Relaxed structures: P63/mmc BN(0001) on Pnma SrCO3(100)

8 cells of BN(0001) on 1 of SrCO3(100), with [11-20] along [010]; the film is strained by +2.1% and −3.0% in the plane and +0.3% along its normal. The learned potential PET-MAD placed the film on the substrate, for up to three pairs of terminations. DFT then relaxed up to 6 Å on each side of the interface, with the rest of the substrate held and the rest of the film rigid, and the same atoms of each slab alone.

The interface (48 B, 14 C, 48 N, 42 O and 14 Sr atoms), relaxed in r2SCAN+rVV10:
166
Lattice="5.1074 0 0 0 8.4067 0 0 0 51.84" pbc="T T F"
O 1.284 0.847 6.604
C 1.281 2.13 6.607
O 0.17 2.785 6.645
O 2.39 2.788 6.672
Sr 3.832 0.879 7.446
Sr 1.275 4.828 7.618
O 2.715 6.925 8.316
O 4.944 6.925 8.321
O 3.829 4.999 8.404
C 3.829 6.287 8.37
O 0.165 1.539 9.523
O 2.392 1.537 9.532
C 1.279 2.176 9.539
O 1.28 3.463 9.642
Sr 1.278 7.726 10.361
Sr 3.831 3.511 10.509
O 3.831 7.677 11.304
O 2.716 5.749 11.374
O 4.945 5.747 11.377
C 3.831 6.395 11.373
O 1.277 0.739 12.516
C 1.277 2.027 12.454
O 0.158 2.678 12.455
O 2.395 2.678 12.455
Sr 3.831 0.703 13.447
Sr 1.277 4.907 13.366
O 3.831 4.942 14.298
C 3.831 6.231 14.36
O 2.712 6.881 14.359
O 4.949 6.881 14.359
O 0.158 1.526 15.412
O 2.395 1.526 15.412
C 1.277 2.176 15.411
O 1.277 3.465 15.473
Sr 1.277 7.703 16.324
Sr 3.831 3.5 16.405
O 2.712 5.729 17.316
O 4.949 5.729 17.316
C 3.831 6.379 17.318
O 3.831 7.668 17.255
O 1.277 0.739 18.43
C 1.277 2.027 18.368
O 0.158 2.678 18.369
O 2.395 2.678 18.369
Sr 1.277 4.907 19.281
Sr 3.831 0.703 19.362
O 3.831 4.942 20.212
C 3.831 6.231 20.275
O 2.712 6.881 20.273
O 4.949 6.881 20.273
O 0.161 1.546 21.35
O 2.391 1.546 21.35
C 1.276 2.194 21.355
O 1.276 3.477 21.428
Sr 1.276 7.723 22.221
Sr 3.829 3.517 22.357
O 3.829 7.681 23.105
O 2.714 5.75 23.162
O 4.944 5.75 23.162
C 3.829 6.392 23.167
O 1.275 0.773 24.376
C 1.275 2.062 24.367
O 0.159 2.704 24.393
O 2.391 2.704 24.393
Sr 3.828 0.639 25.174
Sr 1.274 5.027 25.189
O 3.826 4.999 25.976
C 3.826 6.283 26.01
O 2.714 6.939 26.001
O 4.939 6.938 26.003
N 2.543 1.089 28.391
N 5.092 1.089 28.391
B 2.543 2.518 28.435
B 5.09 2.518 28.434
B 1.263 0.397 28.522
N 1.263 3.211 28.46
N 3.817 3.202 28.508
B 3.817 0.4 28.561
B 1.263 4.62 28.718
B 3.817 4.62 28.688
N 2.538 5.3 28.818
N 5.095 5.3 28.819
B 2.538 6.726 28.831
B 5.096 6.726 28.831
N 1.263 7.419 28.815
N 3.817 7.418 28.837
N 1.258 0.494 31.941
N 3.812 0.495 31.94
B 2.535 1.178 31.922
B 5.089 1.178 31.922
N 2.535 2.596 31.899
N 5.089 2.596 31.899
B 1.259 3.281 31.93
B 3.812 3.281 31.928
N 1.259 4.697 31.992
N 3.812 4.697 31.992
B 2.536 5.382 32.005
B 5.089 5.382 32.005
N 2.535 6.8 32.019
N 5.089 6.8 32.019
B 1.258 7.484 31.993
B 3.812 7.484 31.993
B 1.257 0.395 35.243
B 3.811 0.395 35.243
N 2.535 1.079 35.243
N 5.088 1.079 35.243
B 2.534 2.497 35.243
B 5.088 2.497 35.243
N 1.258 3.181 35.243
N 3.812 3.181 35.243
B 1.257 4.598 35.243
B 3.811 4.598 35.243
N 2.535 5.283 35.243
N 5.088 5.283 35.243
B 2.534 6.7 35.243
B 5.088 6.7 35.243
N 1.258 7.385 35.243
N 3.812 7.385 35.243
N 1.255 0.4 38.489
N 3.809 0.4 38.489
B 2.532 1.084 38.489
B 5.086 1.084 38.489
N 2.532 2.502 38.489
N 5.086 2.502 38.489
B 1.255 3.186 38.489
B 3.809 3.186 38.489
N 1.255 4.603 38.489
N 3.809 4.603 38.489
B 2.532 5.287 38.489
B 5.086 5.287 38.489
N 2.532 6.705 38.489
N 5.086 6.705 38.489
B 1.255 7.389 38.489
B 3.809 7.389 38.489
B 1.263 0.382 41.83
B 3.816 0.382 41.83
N 2.54 1.066 41.831
N 5.093 1.066 41.831
B 2.539 2.483 41.83
B 5.093 2.483 41.83
N 1.263 3.168 41.831
N 3.817 3.168 41.831
B 1.263 4.585 41.83
B 3.816 4.585 41.83
N 2.54 5.269 41.831
N 5.093 5.269 41.831
B 2.539 6.687 41.83
B 5.093 6.687 41.83
N 1.263 7.371 41.831
N 3.817 7.371 41.831
N 1.264 0.418 45.163
N 3.818 0.418 45.163
B 2.541 1.102 45.164
B 5.095 1.102 45.164
N 2.541 2.519 45.163
N 5.095 2.519 45.163
B 1.264 3.204 45.164
B 3.818 3.204 45.164
N 1.264 4.621 45.163
N 3.818 4.621 45.163
B 2.541 5.306 45.164
B 5.095 5.306 45.164
N 2.541 6.723 45.163
N 5.095 6.723 45.163
B 1.264 7.407 45.164
B 3.818 7.407 45.164

The strained slab of P63/mmc BN(0001) alone (48 B and 48 N atoms), relaxed in r2SCAN+rVV10:
96
Lattice="5.1074 0 0 0 8.4067 0 0 0 30.24" pbc="T T F"
B 1.252 0.45 6.827
B 3.805 0.45 6.827
N 2.528 1.135 6.827
N 5.082 1.135 6.827
B 2.529 2.552 6.827
B 5.082 2.552 6.827
N 1.251 3.237 6.827
N 3.805 3.237 6.827
B 1.252 4.654 6.827
B 3.805 4.654 6.827
N 2.528 5.338 6.827
N 5.082 5.338 6.827
B 2.529 6.755 6.827
B 5.082 6.755 6.827
N 1.251 7.44 6.827
N 3.805 7.44 6.827
N 1.25 0.48 10.144
N 3.804 0.48 10.144
B 2.527 1.164 10.144
B 5.08 1.164 10.144
N 2.527 2.582 10.144
N 5.081 2.582 10.144
B 1.25 3.266 10.144
B 3.804 3.266 10.144
N 1.25 4.684 10.144
N 3.804 4.684 10.144
B 2.527 5.368 10.144
B 5.08 5.368 10.144
N 2.527 6.785 10.144
N 5.081 6.785 10.144
B 1.25 7.469 10.144
B 3.804 7.469 10.144
B 1.244 0.472 13.493
B 3.797 0.472 13.493
N 2.521 1.156 13.493
N 5.075 1.156 13.493
B 2.521 2.574 13.493
B 5.074 2.574 13.493
N 1.244 3.258 13.493
N 3.798 3.258 13.493
B 1.244 4.675 13.493
B 3.797 4.675 13.493
N 2.521 5.36 13.493
N 5.075 5.36 13.493
B 2.521 6.777 13.493
B 5.074 6.777 13.493
N 1.244 7.461 13.493
N 3.798 7.461 13.493
N 1.242 0.477 16.739
N 3.795 0.477 16.739
B 2.519 1.161 16.739
B 5.072 1.161 16.739
N 2.518 2.578 16.739
N 5.072 2.578 16.739
B 1.242 3.263 16.739
B 3.795 3.263 16.739
N 1.242 4.68 16.739
N 3.795 4.68 16.739
B 2.519 5.364 16.739
B 5.072 5.364 16.739
N 2.518 6.782 16.739
N 5.072 6.782 16.739
B 1.242 7.466 16.739
B 3.795 7.466 16.739
B 1.249 0.459 20.08
B 3.803 0.459 20.08
N 2.526 1.143 20.081
N 5.08 1.143 20.081
B 2.526 2.56 20.08
B 5.08 2.56 20.08
N 1.249 3.245 20.081
N 3.803 3.245 20.081
B 1.249 4.662 20.08
B 3.803 4.662 20.08
N 2.526 5.346 20.081
N 5.08 5.346 20.081
B 2.526 6.764 20.08
B 5.08 6.764 20.08
N 1.249 7.448 20.081
N 3.803 7.448 20.081
N 1.25 0.494 23.413
N 3.804 0.494 23.413
B 2.528 1.179 23.414
B 5.081 1.179 23.414
N 2.527 2.596 23.413
N 5.081 2.596 23.413
B 1.251 3.281 23.414
B 3.804 3.281 23.414
N 1.25 4.698 23.413
N 3.804 4.698 23.413
B 2.528 5.383 23.414
B 5.081 5.383 23.414
N 2.527 6.799 23.413
N 5.081 6.799 23.413
B 1.251 7.484 23.414
B 3.804 7.484 23.414
